Relaxed surfaces of YCd2Sn (P4/mmm)

Miller indices refer to the conventional cell with roughly a = 4.5 Å, c = 4.8 Å. A slab's termination, or an adsorbate's site, needn't be the most stable one. Unless it was free, the lattice is the bulk crystal's, which may come from another functional.

A (001) slab (4 Cd, 2 Sn and 2 Y atoms), relaxed in RPBE with the first 4 atoms held:
8
Lattice="4.5342 0 0 0 4.5342 0 0 0 22.6643" pbc="T T F"
Y 0 0 6.439
Sn 2.267 2.267 6.412
Cd 2.267 0 8.855
Cd 0 2.267 8.855
Sn 2.267 2.267 11.242
Y 0 0 11.386
Cd 2.267 0 13.901
Cd 0 2.267 13.901

A (001) slab (4 Cd, 2 Sn and 2 Y atoms), relaxed in RPBE with the first 4 atoms held:
8
Lattice="4.5342 0 0 0 4.5342 0 0 0 22.6643" pbc="T T F"
Cd 2.267 0 6.287
Cd 0 2.267 6.287
Y 0 0 8.855
Sn 2.267 2.267 8.855
Cd 2.267 0 11.329
Cd 0 2.267 11.329
Y 0 0 13.744
Sn 2.267 2.267 13.775

A (001) slab with CO2H added as an adsorbate (1 C, 8 Cd, 1 H, 2 O, 4 Sn and 4 Y atoms), relaxed in RPBE with the first 8 atoms held:
20
Lattice="4.5342 4.5342 0 -4.5342 4.5342 0 0 0 22.6643" pbc="T T F"
Cd 0 2.267 6.287
Cd -2.267 4.534 6.287
Cd 2.267 4.534 6.287
Cd 0 6.801 6.287
Y 0 0 8.855
Sn -2.267 2.267 8.855
Sn 2.267 2.267 8.855
Y 0 4.534 8.855
Cd 0 2.262 11.365
Cd -2.268 4.536 11.368
Cd 2.269 4.535 11.368
Cd 0.001 6.806 11.359
Sn -2.086 6.819 13.607
Sn 2.087 6.819 13.607
Y 0.001 0.196 13.994
Y 0.001 4.337 13.966
O 0.002 1.427 15.935
C 0 2.708 15.966
O 0.002 3.235 17.22
H 0.006 2.49 17.869

A (001) slab with CO2H added as an adsorbate (1 C, 8 Cd, 1 H, 2 O, 4 Sn and 4 Y atoms), relaxed in RPBE with the first 8 atoms held:
20
Lattice="4.5342 4.5342 0 -4.5342 4.5342 0 0 0 22.6643" pbc="T T F"
Cd 0 2.267 6.287
Cd -2.267 4.534 6.287
Cd 2.267 4.534 6.287
Cd 0 6.801 6.287
Y 0 0 8.855
Sn -2.267 2.267 8.855
Sn 2.267 2.267 8.855
Y 0 4.534 8.855
Cd 0 2.268 11.364
Cd -2.267 4.535 11.37
Cd 2.267 4.535 11.37
Cd 0 6.802 11.367
Sn -2.129 6.803 13.599
Sn 2.128 6.803 13.598
Y -0.001 0.163 13.996
Y -0.001 4.374 13.995
O -0.002 1.132 16.058
O -0.002 3.406 16.058
C -0.002 2.269 16.626
H -0.001 2.269 17.734
